Relaxed surfaces of Sr6CsNaNb16O32 (Pm)

Miller indices refer to the conventional cell with roughly a = 5.1 Å, b = 5.9 Å, c = 25.8 Å, beta = 94.2°. A slab's termination, or an adsorbate's site, needn't be the most stable one. Unless it was free, the lattice is the bulk crystal's, which may come from another functional.

A (12-2) slab (5 Cs, 5 Na, 80 Nb, 160 O and 30 Sr atoms), relaxed in r2SCAN with the first 117 atoms held:
280
Lattice="11.7884 0 0 5.108 25.8374 0 0 0 30.3409" pbc="T T F"
Na 6.427 0.501 12.611
O 2.197 4.936 12.729
O 5.116 4.863 12.717
O 8.057 4.927 12.672
O 11.016 4.906 12.708
Nb 5.882 23.244 12.937
Nb 8.848 23.213 12.935
Nb 11.775 23.2 12.944
Nb 14.739 23.212 12.929
O 2.164 2.364 13.07
O 5.139 2.375 13.08
O 8.082 2.37 13.11
O 11.001 2.416 13.092
Nb 4.304 16.912 13.086
Nb 7.265 16.935 13.082
Nb 10.204 16.913 13.097
Nb 13.152 16.89 13.093
Sr 3.84 6.877 13.159
Sr 13.84 13.285 13.235
Sr 5.694 20.09 13.522
Nb 2.254 10.021 13.609
Nb 5.221 10.065 13.597
Nb 8.161 10.088 13.592
Nb 11.11 10.063 13.589
O 7.368 24.607 13.604
O 10.322 24.559 13.587
O 13.245 24.602 13.574
O 16.197 24.594 13.593
Nb 3.657 3.708 13.743
Nb 6.584 3.749 13.742
Nb 9.547 3.806 13.731
Nb 12.484 3.751 13.751
O 7.343 22.038 13.961
O 13.258 22.044 13.997
O 4.417 22.099 13.964
O 10.322 22.065 13.963
Sr 9.652 0.65 14.145
Sr 7.979 6.932 14.174
O 6.718 11.38 14.239
O 3.684 11.455 14.213
O 12.59 11.453 14.241
O 9.634 11.469 14.308
O 13.146 18.469 14.549
O 6.692 8.93 14.623
O 9.618 8.878 14.616
O 12.575 8.919 14.632
Cs 5.563 13.707 14.562
O 10.202 18.401 14.586
O 4.3 18.45 14.583
O 7.276 18.475 14.59
O 3.747 8.884 14.657
O 13.162 15.931 14.936
O 7.28 15.934 14.957
O 10.208 15.879 14.963
O 4.272 15.993 14.97
Sr 8.928 20.424 15.024
Na 2.004 0.881 15.134
O 12.482 5.244 15.24
O 3.635 5.308 15.195
O 6.593 5.287 15.231
O 9.563 5.317 15.252
Nb 7.353 23.58 15.467
Nb 10.316 23.593 15.451
Nb 13.247 23.624 15.46
Nb 16.214 23.593 15.457
O 9.53 2.745 15.592
O 0.716 2.755 15.602
O 3.659 2.751 15.633
O 6.578 2.796 15.615
Nb 5.782 17.294 15.619
Nb 8.729 17.271 15.615
Nb 11.67 17.292 15.609
Nb 14.631 17.316 15.604
Sr 11.205 7.257 15.681
Sr 9.417 13.665 15.758
Sr 13.06 20.471 16.045
Nb 6.687 10.444 16.111
Nb 9.62 10.402 16.132
Nb 12.587 10.445 16.12
Nb 3.739 10.468 16.114
O 5.899 24.94 16.11
O 8.822 24.983 16.097
O 11.774 24.975 16.115
O 14.734 24.987 16.127
Nb 2.162 4.13 16.265
Nb 8.061 4.131 16.274
Nb 11.023 4.089 16.266
Nb 5.124 4.187 16.253
O 5.899 22.445 16.486
O 8.836 22.424 16.52
O 14.709 22.419 16.483
O 11.783 22.48 16.487
Sr 5.229 1.031 16.668
Sr 3.556 7.313 16.697
O 11.05 11.835 16.736
O 5.211 11.85 16.831
O 8.167 11.833 16.763
O 14.084 11.761 16.761
O 2.269 9.311 17.146
O 5.195 9.258 17.139
Cs 12.929 14.088 17.084
O 5.779 18.781 17.108
O 8.724 18.85 17.072
O 11.666 18.831 17.106
O 14.642 18.856 17.113
O 8.153 9.299 17.154
O 11.113 9.264 17.179
O 5.785 16.26 17.485
O 8.74 16.312 17.459
O 14.646 16.315 17.48
O 11.638 16.373 17.492
Sr 4.505 20.804 17.547
Na 9.37 1.262 17.656
O 11.001 5.688 17.717
O 8.06 5.624 17.763
O 2.171 5.667 17.753
O 5.14 5.697 17.775
Cs 3.021 13.629 7.915
Nb 2.297 9.548 8.629
Nb 11.12 9.524 8.626
Nb 5.249 9.576 8.613
Nb 8.186 9.573 8.639
O 12.615 10.922 9.144
O 3.78 10.905 9.208
O 9.705 10.916 9.219
O 5.873 22.156 9.163
Sr 4.977 6.162 9.344
O 6.692 10.904 9.272
O 6.692 8.23 9.396
O 3.773 8.324 9.414
O 9.648 8.321 9.463
O 12.611 8.357 9.5
O 4.228 17.482 9.665
O 10.316 17.527 9.666
O 7.199 17.607 9.677
Sr 11.448 13.011 9.758
O 13.09 15.029 9.893
Sr 5.672 19.454 9.851
O 4.387 14.905 10.055
O 7.275 15.043 10.115
O 10.185 15 10.069
O 9.525 4.47 10.337
O 12.472 4.472 10.304
O 6.586 4.641 10.316
O 3.659 4.614 10.351
Sr 5.984 13.063 10.487
Nb 8.695 16.451 10.55
Nb 7.328 22.751 10.456
Nb 16.233 22.765 10.463
Nb 10.32 22.908 10.498
Nb 13.261 22.881 10.496
Na 10.868 0.267 10.58
Sr 8.339 6.478 10.554
Nb 14.716 16.341 10.619
Nb 5.806 16.388 10.583
Nb 11.6 16.379 10.613
O 3.616 2.135 10.668
O 6.574 2.116 10.713
O 0.718 1.996 10.755
O 9.561 2.029 10.754
Sr 10.074 19.562 10.848
O 5.885 24.234 10.987
O 8.787 24.181 11.003
O 14.787 24.173 11.001
Nb 6.682 9.705 11.089
Nb 3.745 9.789 11.069
Nb 9.655 9.775 11.071
Nb 12.611 9.814 11.073
O 11.795 24.203 11.095
Nb 8.085 3.3 11.19
Nb 2.165 3.439 11.186
Nb 5.114 3.37 11.204
Nb 11.015 3.355 11.195
O 11.767 21.604 11.299
Sr 12.406 6.544 11.391
O 8.828 21.677 11.375
O 14.758 21.655 11.379
Sr 2.366 0.333 11.628
O 5.879 21.562 11.565
O 8.106 11.047 11.721
O 11.155 11.147 11.712
O 2.274 11.145 11.807
O 5.239 11.097 11.765
O 2.265 8.548 12.028
O 5.2 8.564 12.041
O 11.136 8.619 12.02
O 14.607 17.941 11.985
O 8.736 18.049 12.025
O 11.709 18.037 11.997
O 5.753 18.06 11.997
O 8.182 8.532 12.075
Cs 9.467 13.287 12.32
O 5.802 15.548 12.442
O 8.692 15.655 12.446
O 11.689 15.486 12.463
O 14.636 15.471 12.473
Sr 13.36 19.989 12.479
Nb 14.716 23.948 17.971
Nb 5.877 23.954 17.966
Nb 8.814 23.991 18.001
Nb 11.785 23.975 17.968
O 5.108 3.122 18.129
Nb 4.312 17.633 18.108
Nb 7.248 17.628 18.106
Nb 10.207 17.67 18.109
Nb 13.163 17.664 18.13
O 8.085 3.091 18.19
O 11.014 3.138 18.177
O 2.146 3.176 18.157
Sr 6.778 7.748 18.448
Nb 2.266 10.861 18.637
Sr 8.617 20.827 18.578
O 16.164 25.332 18.63
Nb 5.198 10.881 18.671
Nb 8.157 10.943 18.666
Nb 11.117 10.935 18.653
Sr 5.055 14.208 18.745
O 7.342 25.327 18.742
O 13.272 25.345 18.666
O 10.278 25.375 18.704
Nb 3.638 4.517 18.781
Nb 6.59 4.475 18.775
Nb 9.536 4.53 18.777
Nb 12.488 4.584 18.757
O 13.243 22.803 18.939
O 7.355 22.821 19.028
O 10.269 22.776 19.036
O 16.184 22.777 18.992
O 3.745 12.214 19.14
O 9.639 12.237 19.064
O 6.633 12.306 19.13
Sr 10.867 7.811 19.228
O 12.597 12.101 19.203
Sr 0.763 1.388 19.26
O 12.589 9.597 19.547
O 6.702 9.842 19.55
O 9.641 9.812 19.514
O 4.322 19.242 19.541
O 3.728 9.725 19.557
O 7.213 19.169 19.71
O 13.207 19.14 19.789
O 10.228 19.233 19.797
O 4.351 16.552 19.965
O 7.241 16.616 20.022
O 10.185 16.65 20.018
O 13.182 16.632 19.981
Sr 11.922 21.195 20.044
Na 4.869 1.625 20.176
O 6.575 6.023 20.275
O 3.624 6.057 20.346
O 9.529 6.077 20.317
Sr 8.174 1.561 20.399
O 12.513 6.154 20.394
Nb 7.208 24.247 20.541
Nb 13.275 24.239 20.498
Nb 10.394 24.306 20.513
Nb 16.131 24.285 20.492
O 12.465 3.533 20.623
Sr 2.417 8.196 20.61
Nb 11.711 17.888 20.574
Nb 14.668 17.942 20.6
Nb 5.775 17.976 20.589
Nb 8.7 17.965 20.569
O 3.654 3.493 20.678
O 6.579 3.475 20.735
O 9.541 3.547 20.725
Cs 8.903 14.134 20.855
O 5.88 25.593 21.018
O 14.681 25.593 21.043
O 11.709 25.692 20.967
Nb 2.165 4.832 21.215
Nb 5.111 4.882 21.206
Nb 8.056 4.928 21.213
Nb 11.016 4.896 21.218
Sr 4.41 21.162 21.263
O 5.854 23.05 21.321
O 14.717 23.016 21.304
O 11.718 23.123 21.352
O 8.815 24.653 21.622
O 4.337 18.501 21.91

A (121) slab (5 Cs, 5 Na, 80 Nb, 160 O and 30 Sr atoms), relaxed in r2SCAN with the first 112 atoms held:
280
Lattice="11.7884 0 0 -5.2013 25.8294 0 0 0 29.8251" pbc="T T F"
Cs 5.563 11.64 12.361
Sr 3.556 4.9 12.529
O 2.156 0.524 12.694
O 5.107 0.481 12.658
O 8.082 0.488 12.67
O 11.025 0.475 12.698
Nb 9.62 8.019 12.894
Nb 0.798 8.064 12.895
Nb 3.739 8.088 12.896
Nb 6.687 8.066 12.886
O 11.001 3.048 13.028
O 2.171 3.017 13.057
O 5.14 3.04 13.086
O 8.06 2.974 13.053
Sr 5.694 18.047 13.237
Sr -4.394 24.357 13.184
O -1.581 13.599 13.381
O 1.374 13.656 13.371
O 4.272 13.706 13.42
O 7.28 13.653 13.392
O 5.195 6.631 13.521
O 2.269 6.679 13.544
O 8.153 6.666 13.548
Sr 9.417 11.249 13.492
O -0.675 6.625 13.562
Nb -2.941 21.205 13.59
Nb -0.013 21.19 13.595
Nb 2.95 21.206 13.584
Nb 5.882 21.234 13.602
Nb 3.639 1.607 13.716
Nb 6.6 1.569 13.695
Nb 9.528 1.608 13.706
Nb 0.702 1.666 13.712
O 1.358 16.196 13.744
O -1.586 16.12 13.759
O 4.3 16.168 13.771
O 7.276 16.19 13.785
O 2.296 9.134 13.893
O -0.738 9.213 13.891
O 8.167 9.203 13.917
O 5.211 9.199 13.986
Sr 6.783 4.77 14.065
O -1.467 19.806 14.237
O 4.417 19.838 14.248
O 7.343 19.781 14.227
Na -0.254 24.288 14.197
O 1.47 19.776 14.264
Nb 8.729 14.738 14.412
Nb -0.119 14.761 14.412
Nb 2.842 14.784 14.415
Nb 5.782 14.759 14.423
O -4.42 22.341 14.639
O -1.467 22.301 14.608
O 1.456 22.346 14.609
O 4.409 22.333 14.624
Sr -2.861 17.926 14.771
Cs 1.14 11.265 14.884
Sr -0.866 4.525 15.052
O 0.685 0.106 15.181
O 3.659 0.113 15.194
O 6.603 0.1 15.222
O 9.522 0.148 15.218
Nb 5.197 7.644 15.417
Nb -0.684 7.713 15.42
Nb 2.265 7.69 15.41
Nb 8.164 7.689 15.418
O 3.637 2.598 15.576
O 9.537 2.642 15.58
O 0.718 2.664 15.609
O 6.578 2.673 15.552
Sr 2.972 23.981 15.707
Sr 1.272 17.672 15.76
O 5.785 13.223 15.904
O -0.15 13.33 15.944
O 2.858 13.278 15.915
O 8.74 13.281 15.894
O 0.773 6.255 16.045
Sr 4.995 10.874 16.016
O 6.69 6.249 16.085
O 3.73 6.29 16.071
O 9.635 6.304 16.067
Nb -1.472 20.831 16.108
Nb 4.425 20.83 16.114
Nb 7.353 20.814 16.119
Nb 1.459 20.858 16.125
Nb 2.178 1.193 16.219
Nb 5.105 1.233 16.23
Nb 11.005 1.232 16.239
Nb 8.068 1.291 16.236
O 5.779 15.745 16.282
O -3.065 15.821 16.268
O -0.123 15.793 16.294
O 2.853 15.815 16.308
O 3.745 8.827 16.44
O 6.628 8.838 16.414
O 9.662 8.759 16.417
O 0.789 8.824 16.509
Sr 2.36 4.394 16.588
Na -4.676 23.913 16.72
O -2.952 19.401 16.787
O 2.92 19.406 16.751
O 5.899 19.43 16.761
O -0.005 19.463 16.772
Nb -1.58 14.409 16.938
Nb 1.359 14.384 16.946
Nb 4.307 14.363 16.936
Nb 7.247 14.385 16.936
O 5.899 21.926 17.132
O -2.966 21.97 17.132
O -0.014 21.957 17.148
O 2.946 21.966 17.162
Sr 4.505 17.551 17.294
Sr 2.665 18.523 8.24
O 4.284 14.402 8.412
O -1.6 14.22 8.535
Cs 8.517 11.814 8.555
O 1.374 14.175 8.609
O 7.251 14.24 8.587
Nb -2.94 21.879 8.637
Nb -0.004 21.881 8.627
Nb 5.887 21.935 8.644
Nb 2.969 21.952 8.645
O -1.588 16.687 8.772
O 1.369 16.721 8.772
O 7.219 16.667 8.846
O 4.294 16.898 8.836
O 4.398 20.478 9.036
O 1.496 20.52 9.121
O 7.366 20.527 9.137
O -1.466 20.543 9.2
Nb 5.726 15.312 9.256
Nb -3.001 15.364 9.282
Nb -0.112 15.371 9.332
Nb 2.822 15.41 9.365
O -4.39 23.052 9.505
O -1.476 23.112 9.483
O 1.458 23.061 9.517
O 4.429 23.03 9.587
Sr 6.026 18.514 9.667
Na -3.181 25.026 9.654
Sr 7.914 5.082 9.97
Sr 1.401 12.299 10.089
O 0.716 0.813 10.349
O 3.662 0.817 10.335
O 6.559 0.942 10.298
O 9.513 0.915 10.308
Nb 5.206 8.308 10.433
Nb 8.205 8.427 10.448
Sr -1.687 18.359 10.435
Nb 2.274 8.385 10.452
Nb -0.675 8.497 10.463
O 0.664 3.261 10.648
O 3.624 3.321 10.687
O 6.61 3.392 10.693
O 9.52 3.424 10.66
Sr 0.108 24.783 10.689
O 9.639 6.999 10.861
O -0.107 13.951 10.906
O 2.859 13.965 10.912
O 8.676 14.023 10.901
O 5.818 14.082 10.896
O 3.734 7.014 11.035
O 6.737 6.992 10.98
O 0.768 7.077 10.958
Nb 11.027 1.897 11.125
Nb 1.483 21.547 11.068
Nb 4.414 21.522 11.087
Nb 7.374 21.546 11.068
Nb -1.479 21.593 11.093
Nb 2.169 1.98 11.155
Nb 8.055 1.973 11.17
Nb 5.107 2.061 11.172
O 3.754 9.53 11.238
O -3.068 16.467 11.194
O -0.119 16.503 11.208
O 2.814 16.471 11.209
O 5.809 16.533 11.233
O 6.715 9.482 11.251
O 0.82 9.63 11.314
O 9.632 9.615 11.437
Na 4.146 24.714 11.361
Sr -0.551 5.073 11.499
O 5.895 20.135 11.729
O -2.932 20.197 11.709
O -0.025 20.153 11.693
O 2.949 20.158 11.715
Nb -1.599 15.095 11.889
Nb 1.358 15.103 11.907
Nb 4.313 15.146 11.899
Nb 7.271 15.14 11.939
O -2.959 22.703 12.075
O 0.008 22.7 12.093
O 2.96 22.657 12.053
O 5.888 22.691 12.061
Sr 1.508 18.259 12.234
Cs 8.501 10.886 17.3
Sr 6.544 4.2 17.591
O 2.842 25.576 17.733
O 5.823 25.521 17.782
O -3.03 25.579 17.789
O -0.114 25.626 17.782
Nb 0.771 7.264 17.919
Nb 3.752 7.339 17.938
Nb 9.637 7.319 17.921
Nb 6.677 7.373 17.946
O 10.982 2.235 18.118
O 2.146 2.325 18.087
O 5.116 2.302 18.097
O 8.082 2.303 18.142
Sr -3.173 17.33 18.319
Sr -1.446 23.575 18.335
O 1.351 12.783 18.419
O 4.322 12.834 18.447
O -1.587 12.846 18.486
O 7.22 12.909 18.526
O 2.267 5.921 18.621
O 8.155 5.921 18.613
O 5.23 5.993 18.622
Sr 0.817 10.337 18.649
Nb 9.523 0.849 18.743
O -0.7 5.969 18.658
Nb 0.004 20.436 18.65
Nb 2.938 20.418 18.659
Nb 5.887 20.392 18.655
Nb -2.974 20.477 18.675
Nb 0.684 0.907 18.758
Nb 6.578 0.902 18.757
Nb 3.639 0.976 18.753
O 4.289 15.343 18.837
O -0.681 8.474 18.882
O 2.25 8.458 18.885
O 5.207 8.463 18.934
O 1.352 15.321 18.949
O 7.253 15.379 18.906
O 8.163 8.465 18.971
O -1.549 15.433 18.995
O 1.451 19.038 19.112
O 4.405 19.099 19.127
O -1.467 18.984 19.154
O 7.383 19.124 19.172
Na 2.464 23.456 19.312
Sr 9.745 4.078 19.42
Nb -0.136 13.918 19.415
Nb 2.843 13.934 19.354
Nb 5.755 14.01 19.374
Nb 8.759 13.999 19.415
Sr 5.861 23.453 19.439
O -1.476 21.507 19.531
O 1.463 21.488 19.516
O 4.398 21.59 19.483
O 7.335 21.598 19.483
Sr 0.155 17.306 19.773
Sr 2.003 3.959 20.167
O -1.585 25.273 20.247
O -4.516 25.248 20.348
O 1.381 25.231 20.295
O 4.31 25.183 20.35
Nb 8.152 6.976 20.496
Nb -0.672 7.137 20.519
Nb 2.278 7.114 20.487
Nb 5.205 7.079 20.466
O 9.511 1.912 20.631
O 6.56 1.939 20.705
O 0.673 1.962 20.677
O 3.652 2.022 20.771
Sr 8.043 10.02 20.878
O 3.735 5.601 20.989
O 6.653 5.687 21.043
O 0.814 5.826 21.045
O 9.67 5.784 21.066
Nb 5.097 0.524 21.185
Nb 2.161 0.573 21.202
Nb 8.041 0.563 21.193
Nb 10.995 0.599 21.213
O 0.817 8.339 21.223
O 6.722 8.196 21.323
O 9.56 8.284 21.258
O 3.736 8.123 21.391
Sr 5.335 3.922 21.556
Cs 2.4 10.112 22.767

A (12-1) slab (5 Cs, 5 Na, 80 Nb, 160 O and 30 Sr atoms), relaxed in r2SCAN with the first 122 atoms held:
280
Lattice="11.7884 0 0 -2.2579 25.5816 0 0 0 30.5166" pbc="T T F"
Nb 0.798 9.747 12.518
Nb 6.687 9.747 12.509
Nb 9.62 9.703 12.526
Nb 3.739 9.771 12.514
Sr 9.417 12.987 12.475
Nb -0.119 16.611 12.684
Nb 2.842 16.635 12.682
Nb 5.782 16.612 12.695
Nb 8.729 16.589 12.689
Sr 3.556 6.573 12.783
Na 9.37 0.457 13.141
Nb -1.472 22.896 13.149
Nb 1.459 22.927 13.161
Nb 4.425 22.897 13.155
Nb 7.353 22.883 13.163
O 2.296 10.993 13.286
O -0.738 11.07 13.268
O 8.167 11.065 13.295
O 2.269 8.517 13.427
O 5.195 8.465 13.415
O 8.153 8.505 13.434
O 5.211 11.075 13.364
Sr 1.272 19.731 13.432
O -0.675 8.468 13.456
O 11.001 4.856 13.639
O 2.171 4.831 13.672
O 8.06 4.788 13.677
O 5.14 4.859 13.696
O 2.156 2.315 13.809
O 5.107 2.266 13.781
O 8.082 2.276 13.793
O 11.025 2.268 13.823
Cs 1.14 13.277 13.837
O -0.014 24.206 13.946
O 5.899 24.172 13.937
O 8.822 24.216 13.928
O 2.946 24.218 13.959
O 2.92 21.627 14.06
O 8.836 21.629 14.097
O -0.005 21.687 14.07
O 5.899 21.653 14.065
Sr 6.783 6.748 14.315
O 5.779 17.945 14.324
O -0.123 17.995 14.326
O 2.853 18.019 14.335
O 8.724 18.017 14.294
O 8.74 15.453 14.429
O 5.785 15.399 14.45
O -0.15 15.511 14.468
O 2.858 15.454 14.45
Nb 6.6 3.537 14.584
Nb 0.702 3.636 14.581
Nb 3.639 3.579 14.596
Nb 9.528 3.578 14.587
Sr 0.807 0.455 14.683
Sr 4.995 13.117 15.023
Sr 4.505 19.915 14.959
Nb 5.197 9.833 15.073
Nb -0.684 9.901 15.062
Nb 2.265 9.877 15.057
Nb 8.164 9.877 15.066
Nb 1.359 16.742 15.243
Nb 4.307 16.719 15.237
Nb 7.247 16.741 15.232
Nb 10.208 16.765 15.23
Sr 10.922 6.703 15.331
Na 4.948 0.587 15.689
Nb 0.003 23.027 15.703
Nb 2.93 23.012 15.711
Nb 5.894 23.026 15.697
Nb 8.825 23.057 15.709
O 9.662 11.123 15.834
O 3.745 11.195 15.843
O 6.628 11.2 15.816
O 0.789 11.205 15.912
O 0.773 8.595 15.963
O 3.73 8.635 15.982
O 6.69 8.597 16.004
O 9.635 8.647 15.975
Sr 8.638 19.861 15.98
O 3.637 4.918 16.225
O 0.718 4.989 16.244
O 6.578 4.986 16.186
O 9.537 4.961 16.22
O 0.685 2.396 16.329
O 3.659 2.406 16.34
O 6.603 2.398 16.371
O 9.522 2.445 16.357
Cs 8.506 13.407 16.385
O -1.477 24.347 16.507
O 1.477 24.302 16.485
O 4.4 24.346 16.476
O 7.352 24.336 16.494
O -1.502 21.757 16.608
O 1.477 21.783 16.613
O 4.413 21.759 16.645
O 7.36 21.817 16.618
O 4.301 18.147 16.842
Sr 2.36 6.878 16.863
O -1.569 18.149 16.883
O 1.357 18.075 16.872
O 7.243 18.124 16.874
O 1.363 15.528 16.998
O 4.317 15.583 16.977
O 7.216 15.641 17.016
O 10.223 15.584 16.998
Nb 2.178 3.667 17.132
Nb 5.105 3.708 17.135
Nb 11.005 3.709 17.144
Nb 8.068 3.766 17.129
Sr 8.173 0.585 17.231
Sr 0.083 20.045 17.507
Nb 0.775 9.963 17.621
Nb 3.742 10.007 17.613
Nb 6.682 10.031 17.61
Nb 9.631 10.007 17.605
Sr 0.572 13.247 17.571
Nb -0.116 16.849 17.785
Nb 2.825 16.871 17.78
Nb 5.786 16.895 17.778
Nb 8.725 16.872 17.791
Sr 6.5 6.833 17.879
Cs 9.631 13.754 7.628
O 0.784 9.77 8.636
O 8.772 16.083 8.972
O 1.45 22.286 9.289
O -0.144 17.718 9.382
O 2.807 17.807 9.417
O 5.839 17.761 9.408
O -0.109 15.063 9.525
O 2.836 15.197 9.504
O 5.8 15.259 9.471
Sr 1.302 19.614 9.704
Nb 2.242 9.595 10.009
Nb -0.637 9.728 9.997
Nb 5.183 9.522 10.062
Nb 8.208 9.656 10.051
Nb 1.395 16.497 10.144
Nb 4.262 16.526 10.134
Nb 7.137 16.461 10.105
Sr 1.549 13.368 10.242
Nb -1.451 16.456 10.16
Sr 7.91 6.261 10.261
O 6.717 10.832 10.64
O 3.692 10.887 10.609
Nb 2.902 22.736 10.642
O 9.655 8.337 10.703
Nb 0.017 22.731 10.653
Nb 8.838 22.836 10.699
Nb 5.897 22.873 10.698
O 6.735 8.336 10.84
O 9.654 10.992 10.782
O 0.814 11.053 10.827
O 0.774 8.383 10.872
O 3.712 8.369 10.899
Sr 5.646 19.547 10.876
Na 2.039 0.431 11.099
Cs 5.408 13.127 11.116
O 9.516 4.745 11.238
O 0.662 4.596 11.259
O 3.623 4.671 11.287
O 6.609 4.739 11.282
O -1.427 24.065 11.343
O 1.454 24.136 11.338
O 3.66 2.149 11.433
O 9.512 2.211 11.428
O 6.553 2.262 11.372
O -1.454 21.519 11.439
O 7.348 21.484 11.369
O 4.39 21.563 11.432
O 4.369 24.083 11.352
O 7.374 24.086 11.44
O 0.719 2.139 11.453
O 1.458 21.411 11.617
Sr -0.551 6.546 11.732
O 10.198 17.804 11.727
O 7.303 17.891 11.733
O 7.278 15.306 11.836
O 1.34 17.891 11.765
O 4.302 17.871 11.809
O 1.381 15.314 11.872
O 10.203 15.255 11.866
O 4.269 15.4 11.904
Nb 11.03 3.346 11.998
Nb 2.17 3.446 12.013
Nb 8.054 3.426 12.025
Nb 5.103 3.531 12.012
Sr 5.3 0.397 12.165
Sr 8.947 19.764 12.404
Na 0.745 0.681 17.934
Nb -1.489 23.129 18.24
Nb 1.46 23.143 18.236
Nb 7.368 23.163 18.237
Nb 4.396 23.182 18.274
O 5.225 11.242 18.395
O -0.678 11.321 18.403
O 2.23 11.323 18.409
O 8.156 11.305 18.44
O 8.154 8.728 18.507
O 5.219 8.779 18.493
Sr 4.203 20.005 18.513
O 2.244 8.722 18.552
O -0.695 8.769 18.576
O 10.987 5.028 18.807
O 2.143 5.122 18.761
O 5.113 5.092 18.784
O 8.074 5.097 18.819
O 2.172 2.527 18.927
O 8.042 2.507 18.88
O 11.041 2.468 18.91
O 5.08 2.571 18.917
O -0.04 24.454 19.016
O 8.864 24.454 19.042
O -0.018 21.872 19.146
O 8.828 21.903 19.094
O 2.925 24.442 19.133
O 5.865 24.489 19.102
O 2.939 21.925 19.188
O 5.854 21.876 19.189
Cs 4.147 13.49 19.344
O -0.124 18.341 19.335
O -0.088 15.652 19.546
O 8.783 18.196 19.532
O 2.776 18.296 19.479
O 5.809 18.342 19.542
Sr 9.681 7.015 19.63
O 8.745 15.627 19.601
O 5.802 15.72 19.62
O 2.784 15.791 19.617
Nb 0.688 3.839 19.675
Nb 6.573 3.824 19.681
Nb 9.528 3.766 19.67
Nb 3.635 3.912 19.664
Sr 3.714 0.69 19.842
Nb 5.244 10.089 20.133
Nb -0.788 10.173 20.144
Nb 2.372 10.16 20.121
Sr 8.135 13.195 20.092
Sr 7.511 20.219 20.053
Nb 8.138 10.069 20.168
Nb 1.337 17.04 20.274
Nb 4.304 17.047 20.265
Nb 7.258 16.953 20.269
Nb 10.239 16.965 20.293
Sr 1.91 7.1 20.515
O 9.633 11.47 20.745
Sr 11.148 0.743 20.828
Na 7.833 0.798 20.825
O 6.703 11.396 20.78
Nb -0.072 23.241 20.779
Nb 2.794 23.202 20.826
Nb 8.863 23.192 20.78
Nb 5.983 23.261 20.802
O 3.736 8.707 20.896
O 6.67 8.813 20.911
O 3.685 11.274 20.91
O 9.657 8.922 20.966
O 0.817 9.2 21.073
O 9.511 5.142 21.323
Sr -0.006 20.082 21.266
O 3.611 2.66 21.403
O 0.664 5.205 21.384
O 6.563 5.177 21.414
O -1.52 24.487 21.441
O 1.461 24.492 21.43
O 7.306 24.594 21.37
O 6.582 2.595 21.451
O 9.518 2.56 21.496
O 0.698 2.652 21.498
O 3.643 5.284 21.462
O -1.487 21.905 21.473
O 1.443 21.941 21.496
O 7.304 22.008 21.535
O -0.124 17.436 21.641
Sr 5.325 7.251 21.879
O 4.404 23.553 21.927
Nb 2.161 3.94 22.145
Nb 5.1 3.874 22.136
Nb 8.047 3.909 22.127
Nb 10.988 3.951 22.14
